Relaxed structures from a DFT study of interstitial H at the Frank partial of interstitial type in Si (Fd-3m)

They can include metastable forms and reference structures, such as a clean host or a free molecule. Learned potentials proposed many of the starting structures, and made any amorphous part.

The defect in the dipole's cell (HSi624, charge -1), relaxed in r2SCAN:
625
Lattice="20.0514 -20.3168 -0.0005 20.2121 20.3168 -0.0013 0 0 15.3992" pbc="T T T"
Si 25.353 -12.399 0.02
Si 18.634 -9.764 0.017
Si 14.12 -9.133 0.002
Si 20.883 -9.025 0.039
Si 14.138 -6.748 0.042
Si 25.559 6.799 0.035
Si 18.806 9.021 0.038
Si 25.588 9.188 -0.001
Si 21.055 9.771 0.015
Si 14.34 12.398 0.021
Si 25.369 -10.057 0.059
Si 27.655 -9.531 0.104
Si 27.653 -7.151 0.121
Si 20.905 -6.678 0.08
Si 29.921 -6.579 0.134
Si 23.181 -6.007 0.101
Si 16.371 -5.886 0.067
Si 23.214 -3.642 0.14
Si 16.386 -3.509 0.118
Si 11.805 -2.803 0.12
Si 18.662 -2.735 0.129
Si 21.04 2.748 0.127
Si 27.929 3.249 0.065
Si 23.315 3.532 0.113
Si 16.456 3.606 0.14
Si 23.332 5.914 0.062
Si 16.501 5.981 0.099
Si 9.777 6.558 0.132
Si 18.78 6.67 0.077
Si 12.043 7.138 0.12
Si 12.042 9.518 0.104
Si 14.325 10.054 0.059
Si 29.94 -4.19 0.182
Si 25.494 -2.96 0.17
Si 18.714 -0.364 0.193
Si 20.987 0.376 0.193
H 28.045 1.527 0.234
Si 14.17 2.897 0.168
Si 9.758 4.163 0.177
Si 25.446 -0.569 0.294
Si 14.179 0.478 0.281
Si 11.919 -0.291 0.426
Si 27.74 -0.148 0.494
Si 8.3 -1.336 1.471
Si 31.345 1.358 1.47
Si 6.012 -1.135 1.596
Si 33.639 1.152 1.6
Si 19.738 -19.146 1.749
Si 35.835 -1.941 1.738
Si 33.723 -1.111 1.658
Si 5.95 1.127 1.653
Si 3.84 1.955 1.737
Si 37.802 1.981 1.732
Si 22.085 18.35 1.73
Si 19.937 19.159 1.748
Si 17.55 -15.993 1.834
Si 6.396 -4.765 1.839
Si 8.513 -3.631 1.84
Si 31.172 3.667 1.831
Si 33.294 4.794 1.836
Si 22.135 16.009 1.833
Si 24.113 -16.063 1.868
Si 19.746 -15.205 1.853
Si 26.439 -13.255 1.945
Si 13.068 -13.193 1.865
Si 19.743 -12.874 1.897
Si 15.252 -12.222 1.888
Si 21.979 -12.151 1.919
Si 15.263 -9.863 1.925
Si 10.806 -9.553 1.89
Si 17.493 -9.015 1.947
Si 10.864 -7.181 1.887
Si 33.331 -4.736 1.9
Si 35.624 -4.244 1.869
Si 6.359 4.737 1.898
Si 28.835 7.238 1.884
Si 22.205 9.032 1.944
Si 28.892 9.607 1.891
Si 24.432 9.893 1.923
Si 17.711 12.155 1.918
Si 24.442 12.25 1.884
Si 19.946 12.884 1.895
Si 26.627 13.226 1.864
Si 13.254 13.255 1.946
Si 19.94 15.216 1.852
Si 28.74 -10.448 2.033
Si 22.001 -9.817 1.961
Si 24.278 -9.197 1.988
Si 31.005 -7.509 2.045
Si 24.298 -6.838 2.025
Si 17.514 -6.653 1.989
Si 12.979 -6.013 1.971
Si 19.775 -5.885 2.009
Si 12.974 -3.582 2.035
Si 24.479 2.741 2.033
Si 19.889 3.53 2.048
Si 26.716 3.661 2.046
Si 19.922 5.894 2.006
Si 26.712 6.077 1.972
Si 13.111 6.206 2.048
Si 22.184 6.669 1.985
Si 15.392 6.827 2.021
Si 8.693 7.491 2.042
Si 15.415 9.19 1.986
Si 17.69 9.819 1.96
Si 10.958 10.432 2.033
Si 26.58 -6.228 2.053
Si 26.611 -3.828 2.092
Si 19.81 -3.521 2.051
Si 22.097 -2.798 2.069
Si 15.232 -2.727 2.051
Si 22.121 -0.418 2.127
Si 17.575 0.425 2.125
Si 17.601 2.801 2.067
Si 10.794 3.156 2.136
Si 13.073 3.8 2.083
Si 28.904 -3.245 2.174
Si 15.309 -0.334 2.178
Si 24.385 0.34 2.183
Si 10.88 0.72 2.426
Si 28.829 -0.858 2.51
Si 8.827 -0.066 3.333
Si 30.859 0.07 3.336
Si 5.035 -1.926 3.543
Si 34.632 1.944 3.542
Si 32.534 -1.591 3.582
Si 2.88 -1.158 3.645
Si 36.789 1.174 3.643
Si 7.151 1.597 3.572
Si 20.752 -18.344 3.679
Si 36.836 -1.141 3.662
Si 2.839 1.155 3.662
Si 18.923 18.357 3.677
Si 20.823 -16.001 3.774
Si 23.042 -15.266 3.796
Si 16.455 -15.224 3.765
Si 23.072 -12.953 3.841
Si 16.419 -12.901 3.808
Si 18.633 -12.099 3.826
Si 11.95 -10.219 3.815
Si 9.715 -6.529 3.802
Si 5.19 -4.215 3.754
Si 9.738 -4.143 3.788
Si 32.247 -3.881 3.822
Si 7.444 3.881 3.819
Si 29.956 4.177 3.782
Si 34.497 4.237 3.751
Si 29.981 6.567 3.796
Si 32.109 7.734 3.793
Si 27.747 10.261 3.817
Si 21.059 12.112 3.824
Si 27.799 12.622 3.795
Si 23.273 12.922 3.806
Si 16.619 12.959 3.84
Si 23.232 15.244 3.764
Si 16.645 15.273 3.796
Si 18.861 16.013 3.772
Si 25.353 -12.4 3.871
Si 25.369 -10.059 3.911
Si 18.64 -9.757 3.868
Si 14.107 -9.152 3.853
Si 20.89 -9.014 3.89
Si 14.132 -6.76 3.892
Si 20.917 -6.663 3.93
Si 16.365 -5.893 3.917
Si 27.901 2.814 3.948
Si 23.337 5.908 3.911
Si 16.5 5.981 3.949
Si 18.78 6.67 3.927
Si 25.562 6.806 3.894
Si 18.805 9.021 3.887
Si 25.589 9.195 3.855
Si 21.055 9.771 3.865
Si 14.326 10.054 3.909
Si 14.34 12.397 3.872
Si 27.655 -9.533 3.956
Si 27.654 -7.155 3.975
Si 29.926 -6.598 3.998
Si 23.197 -5.98 3.952
Si 23.239 -3.604 3.992
Si 16.383 -3.513 3.969
Si 25.525 -2.902 4.021
Si 11.805 -2.802 3.97
Si 18.659 -2.738 3.98
Si 18.711 -0.366 4.043
Si 20.985 0.374 4.043
Si 21.045 2.747 3.974
Si 14.17 2.896 4.018
Si 23.325 3.524 3.957
Si 16.457 3.606 3.99
Si 9.758 4.162 4.027
Si 9.778 6.558 3.982
Si 12.043 7.138 3.97
Si 12.042 9.518 3.955
Si 29.945 -4.217 4.056
Si 25.516 -0.479 4.133
Si 14.179 0.478 4.131
Si 11.919 -0.291 4.276
Si 27.778 0.281 4.282
Si 8.3 -1.335 5.321
Si 31.376 1.348 5.327
Si 6.012 -1.134 5.445
Si 33.665 1.149 5.45
Si 33.733 -1.113 5.511
Si 5.95 1.127 5.502
Si 19.735 -19.145 5.598
Si 35.842 -1.945 5.59
Si 3.839 1.955 5.588
Si 37.799 1.982 5.579
Si 22.083 18.353 5.579
Si 19.935 19.16 5.598
Si 24.114 -16.063 5.718
Si 17.55 -15.992 5.684
Si 19.747 -15.203 5.703
Si 13.065 -13.2 5.715
Si 19.745 -12.872 5.747
Si 15.249 -12.225 5.736
Si 10.804 -9.561 5.739
Si 10.864 -7.186 5.736
Si 6.394 -4.763 5.689
Si 33.333 -4.735 5.749
Si 35.627 -4.247 5.72
Si 8.512 -3.63 5.69
Si 31.176 3.649 5.683
Si 6.359 4.736 5.748
Si 33.292 4.789 5.685
Si 28.831 7.217 5.732
Si 28.893 9.593 5.737
Si 24.44 12.252 5.736
Si 19.945 12.884 5.745
Si 26.625 13.228 5.715
Si 19.939 15.216 5.701
Si 22.133 16.012 5.681
Si 26.44 -13.256 5.795
Si 21.982 -12.147 5.769
Si 15.262 -9.866 5.774
Si 22.005 -9.812 5.811
Si 24.282 -9.189 5.837
Si 17.492 -9.016 5.796
Si 17.514 -6.653 5.838
Si 12.978 -6.017 5.82
Si 26.722 6.038 5.81
Si 22.186 6.666 5.833
Si 22.204 9.03 5.793
Si 15.415 9.189 5.836
Si 17.69 9.819 5.809
Si 24.43 9.895 5.774
Si 17.711 12.155 5.768
Si 13.255 13.255 5.797
Si 28.741 -10.449 5.884
Si 31.008 -7.516 5.904
Si 24.305 -6.826 5.873
Si 26.587 -6.211 5.9
Si 19.777 -5.884 5.858
Si 26.623 -3.803 5.937
Si 12.973 -3.584 5.885
Si 19.811 -3.52 5.9
Si 22.098 -2.793 5.919
Si 15.231 -2.729 5.901
Si 24.471 2.739 5.893
Si 17.603 2.8 5.916
Si 19.891 3.529 5.896
Si 26.727 3.597 5.868
Si 13.074 3.799 5.933
Si 19.923 5.893 5.855
Si 13.112 6.204 5.898
Si 15.392 6.826 5.871
Si 8.693 7.491 5.893
Si 10.96 10.427 5.889
Si 28.902 -3.164 5.993
Si 22.125 -0.417 5.975
Si 15.309 -0.335 6.028
Si 24.39 0.343 6.029
Si 17.574 0.425 5.975
Si 10.794 3.156 5.986
Si 28.811 -0.722 6.288
Si 10.88 0.72 6.276
Si 8.827 -0.065 7.183
Si 30.858 0.077 7.193
Si 5.034 -1.923 7.392
Si 32.532 -1.586 7.43
Si 7.151 1.596 7.422
Si 34.64 1.943 7.398
Si 20.75 -18.343 7.528
Si 2.877 -1.158 7.495
Si 36.838 -1.141 7.515
Si 2.837 1.155 7.512
Si 36.796 1.174 7.496
Si 18.925 18.356 7.529
Si 20.825 -16 7.623
Si 23.043 -15.264 7.645
Si 16.454 -15.224 7.614
Si 9.714 -6.533 7.65
Si 5.188 -4.212 7.603
Si 9.738 -4.145 7.637
Si 29.953 4.171 7.631
Si 34.496 4.235 7.601
Si 29.981 6.561 7.646
Si 32.108 7.732 7.642
Si 27.798 12.615 7.642
Si 23.23 15.249 7.612
Si 16.647 15.272 7.647
Si 18.863 16.013 7.623
Si 23.074 -12.951 7.69
Si 16.418 -12.901 7.656
Si 25.355 -12.396 7.72
Si 18.633 -12.098 7.675
Si 11.95 -10.221 7.664
Si 18.641 -9.757 7.717
Si 14.107 -9.153 7.702
Si 20.891 -9.012 7.739
Si 14.133 -6.761 7.741
Si 32.248 -3.874 7.67
Si 7.444 3.88 7.669
Si 25.568 6.781 7.733
Si 18.805 9.021 7.737
Si 25.59 9.176 7.697
Si 21.054 9.77 7.714
Si 27.746 10.251 7.661
Si 21.058 12.113 7.673
Si 14.341 12.397 7.722
Si 23.269 12.929 7.653
Si 16.62 12.958 7.691
Si 25.371 -10.054 7.759
Si 27.657 -9.526 7.804
Si 27.655 -7.145 7.821
Si 20.919 -6.661 7.779
Si 29.92 -6.565 7.835
Si 23.198 -5.976 7.801
Si 16.366 -5.893 7.766
Si 23.242 -3.601 7.841
Si 16.384 -3.513 7.818
Si 11.804 -2.804 7.819
Si 18.661 -2.737 7.829
Si 21.042 2.747 7.826
Si 27.891 2.821 7.811
Si 23.319 3.526 7.813
Si 16.458 3.605 7.839
Si 23.335 5.907 7.762
Si 16.5 5.981 7.799
Si 9.778 6.556 7.832
Si 18.779 6.669 7.776
Si 12.044 7.133 7.821
Si 12.044 9.511 7.806
Si 14.326 10.053 7.759
Si 29.936 -4.165 7.884
Si 25.528 -2.894 7.87
Si 18.713 -0.366 7.892
Si 20.987 0.375 7.893
Si 14.171 2.896 7.867
Si 9.757 4.162 7.877
Si 25.516 -0.472 7.983
Si 14.179 0.477 7.981
Si 11.919 -0.291 8.125
Si 27.773 0.299 8.135
Si 8.299 -1.335 9.17
Si 31.377 1.355 9.181
Si 6.012 -1.134 9.295
Si 33.665 1.151 9.303
Si 19.737 -19.145 9.45
Si 35.837 -1.944 9.44
Si 33.727 -1.112 9.363
Si 5.949 1.127 9.353
Si 3.838 1.955 9.437
Si 37.801 1.982 9.433
Si 22.084 18.352 9.431
Si 19.936 19.16 9.45
Si 17.552 -15.992 9.533
Si 6.394 -4.763 9.536
Si 8.512 -3.629 9.538
Si 31.177 3.655 9.533
Si 33.294 4.791 9.535
Si 22.134 16.01 9.534
Si 24.114 -16.063 9.568
Si 19.748 -15.203 9.552
Si 26.44 -13.256 9.644
Si 13.066 -13.198 9.563
Si 19.747 -12.871 9.595
Si 15.251 -12.223 9.585
Si 21.983 -12.146 9.618
Si 15.262 -9.865 9.623
Si 10.804 -9.56 9.587
Si 17.493 -9.015 9.645
Si 10.864 -7.186 9.584
Si 33.333 -4.733 9.597
Si 35.627 -4.246 9.568
Si 6.359 4.737 9.597
Si 28.832 7.219 9.58
Si 22.203 9.031 9.641
Si 28.893 9.594 9.584
Si 24.427 9.9 9.61
Si 17.711 12.154 9.619
Si 24.439 12.256 9.577
Si 19.946 12.884 9.595
Si 26.625 13.229 9.56
Si 13.255 13.256 9.645
Si 19.94 15.216 9.552
Si 28.741 -10.447 9.731
Si 22.005 -9.811 9.66
Si 24.282 -9.187 9.685
Si 31.005 -7.509 9.738
Si 24.306 -6.824 9.722
Si 17.514 -6.653 9.687
Si 26.587 -6.209 9.749
Si 12.978 -6.016 9.669
Si 19.777 -5.883 9.707
Si 12.973 -3.584 9.734
Si 19.812 -3.52 9.75
Si 15.231 -2.729 9.75
Si 24.47 2.74 9.747
Si 19.89 3.529 9.748
Si 26.725 3.603 9.728
Si 19.922 5.893 9.704
Si 26.721 6.044 9.664
Si 13.112 6.203 9.749
Si 22.184 6.667 9.683
Si 15.392 6.826 9.721
Si 8.693 7.491 9.742
Si 15.415 9.189 9.686
Si 17.691 9.818 9.66
Si 10.958 10.432 9.73
Si 26.624 -3.801 9.785
Si 28.901 -3.155 9.844
Si 22.099 -2.793 9.769
Si 22.124 -0.416 9.826
Si 17.575 0.424 9.825
Si 17.602 2.8 9.767
Si 10.794 3.155 9.836
Si 13.074 3.799 9.784
Si 15.31 -0.335 9.878
Si 24.388 0.345 9.879
Si 28.806 -0.711 10.144
Si 10.88 0.72 10.125
Si 8.826 -0.066 11.032
Si 30.854 0.088 11.049
Si 5.035 -1.926 11.242
Si 32.523 -1.584 11.281
Si 2.88 -1.158 11.346
Si 36.792 1.174 11.348
Si 7.151 1.596 11.272
Si 34.636 1.945 11.253
Si 20.751 -18.343 11.379
Si 36.835 -1.141 11.365
Si 2.838 1.155 11.362
Si 34.502 4.239 11.449
Si 18.922 18.356 11.379
Si 20.824 -16.001 11.473
Si 23.042 -15.265 11.495
Si 16.459 -15.222 11.462
Si 23.072 -12.953 11.54
Si 16.421 -12.899 11.504
Si 18.635 -12.097 11.523
Si 11.95 -10.218 11.513
Si 9.715 -6.527 11.497
Si 5.19 -4.215 11.453
Si 9.738 -4.142 11.485
Si 32.249 -3.875 11.518
Si 7.444 3.88 11.519
Si 29.956 4.18 11.48
Si 29.982 6.57 11.496
Si 32.111 7.736 11.49
Si 25.585 9.204 11.535
Si 27.746 10.264 11.504
Si 21.06 12.113 11.523
Si 27.798 12.624 11.488
Si 23.273 12.922 11.503
Si 16.619 12.959 11.541
Si 23.233 15.244 11.463
Si 16.645 15.273 11.497
Si 18.861 16.013 11.473
Si 25.353 -12.399 11.569
Si 25.369 -10.057 11.607
Si 18.642 -9.756 11.566
Si 14.107 -9.151 11.55
Si 20.891 -9.013 11.588
Si 14.132 -6.76 11.59
Si 20.918 -6.662 11.628
Si 16.366 -5.892 11.615
Si 23.334 5.911 11.611
Si 16.501 5.981 11.649
Si 18.78 6.67 11.626
Si 25.554 6.82 11.564
Si 18.806 9.021 11.587
Si 21.055 9.771 11.564
Si 14.326 10.054 11.608
Si 14.34 12.398 11.571
Si 27.655 -9.531 11.652
Si 27.653 -7.151 11.668
Si 29.922 -6.584 11.674
Si 23.198 -5.978 11.65
Si 29.942 -4.197 11.713
Si 23.241 -3.603 11.691
Si 16.383 -3.513 11.667
Si 25.528 -2.899 11.72
Si 11.805 -2.802 11.668
Si 18.66 -2.737 11.678
Si 18.714 -0.366 11.743
Si 20.989 0.374 11.744
Si 21.042 2.747 11.677
Si 27.893 2.828 11.668
Si 14.17 2.896 11.718
Si 23.32 3.527 11.666
Si 16.457 3.606 11.689
Si 9.758 4.162 11.726
Si 9.778 6.558 11.682
Si 12.043 7.138 11.669
Si 12.042 9.518 11.653
Si 25.512 -0.476 11.833
Si 14.179 0.478 11.83
Si 11.919 -0.29 11.975
Si 27.763 0.295 12
Si 8.3 -1.336 13.02
Si 31.365 1.363 13.044
Si 6.012 -1.135 13.145
Si 33.72 -1.111 13.213
Si 5.951 1.126 13.202
Si 33.654 1.152 13.155
Si 19.736 -19.146 13.3
Si 35.832 -1.942 13.29
Si 3.84 1.955 13.287
Si 37.799 1.982 13.283
Si 22.085 18.35 13.28
Si 19.937 19.159 13.298
Si 24.113 -16.063 13.418
Si 17.55 -15.992 13.384
Si 19.746 -15.204 13.402
Si 13.073 -13.188 13.411
Si 19.744 -12.873 13.446
Si 15.256 -12.22 13.433
Si 10.805 -9.552 13.436
Si 10.863 -7.18 13.432
Si 6.396 -4.765 13.387
Si 33.33 -4.734 13.448
Si 35.625 -4.244 13.418
Si 8.513 -3.63 13.388
Si 31.188 3.675 13.378
Si 6.359 4.737 13.447
Si 33.304 4.8 13.381
Si 28.833 7.243 13.424
Si 28.889 9.611 13.429
Si 24.442 12.25 13.432
Si 19.946 12.884 13.445
Si 26.627 13.226 13.412
Si 19.94 15.216 13.402
Si 22.135 16.009 13.382
Si 26.439 -13.255 13.494
Si 21.98 -12.149 13.468
Si 15.265 -9.861 13.472
Si 22.002 -9.815 13.51
Si 24.28 -9.194 13.534
Si 17.494 -9.014 13.494
Si 17.515 -6.652 13.536
Si 12.979 -6.014 13.519
Si 26.695 3.7 13.521
Si 26.7 6.101 13.489
Si 22.183 6.67 13.532
Si 22.205 9.033 13.492
Si 15.415 9.19 13.535
Si 17.69 9.819 13.509
Si 24.432 9.893 13.467
Si 17.711 12.155 13.468
Si 13.254 13.256 13.495
Si 28.74 -10.447 13.581
Si 31.004 -7.506 13.59
Si 24.301 -6.833 13.571
Si 26.584 -6.221 13.597
Si 19.776 -5.884 13.556
Si 26.622 -3.817 13.63
Si 12.974 -3.582 13.583
Si 19.811 -3.52 13.599
Si 22.097 -2.797 13.619
Si 15.232 -2.728 13.6
Si 24.475 2.747 13.602
Si 17.601 2.8 13.617
Si 19.888 3.53 13.597
Si 13.073 3.8 13.633
Si 19.922 5.894 13.554
Si 13.111 6.206 13.597
Si 15.392 6.827 13.571
Si 8.693 7.492 13.591
Si 10.957 10.434 13.581
Si 28.916 -3.213 13.667
Si 22.128 -0.417 13.678
Si 15.309 -0.335 13.728
Si 24.395 0.34 13.734
Si 17.575 0.425 13.675
Si 10.794 3.156 13.686
Si 28.824 -0.812 13.96
Si 10.88 0.72 13.975
Si 8.827 -0.066 14.883
Si 30.831 0.07 14.891
Si 5.035 -1.926 15.092
Si 32.517 -1.586 15.132
Si 7.152 1.596 15.122
Si 34.633 1.943 15.102
Si 20.752 -18.343 15.228
Si 2.88 -1.159 15.195
Si 36.836 -1.141 15.212
Si 2.839 1.154 15.211
Si 36.79 1.173 15.198
Si 18.923 18.356 15.228
Si 20.824 -16.001 15.323
Si 23.042 -15.265 15.345
Si 16.453 -15.226 15.315
Si 9.716 -6.53 15.35
Si 5.19 -4.215 15.303
Si 9.738 -4.144 15.337
Si 34.496 4.235 15.301
Si 30.028 4.328 15.322
Si 30.025 6.672 15.343
Si 32.143 7.787 15.34
Si 27.799 12.619 15.342
Si 23.233 15.244 15.313
Si 16.645 15.274 15.346
Si 18.861 16.013 15.322
Si 23.072 -12.952 15.39
Si 16.415 -12.903 15.356
Si 18.63 -12.103 15.375
Si 11.967 -10.183 15.363
Si 32.247 -3.878 15.371
Si 7.444 3.88 15.369
Si 27.747 10.256 15.362
Si 21.06 12.113 15.373
Si 23.273 12.922 15.354
Si 16.619 12.959 15.39
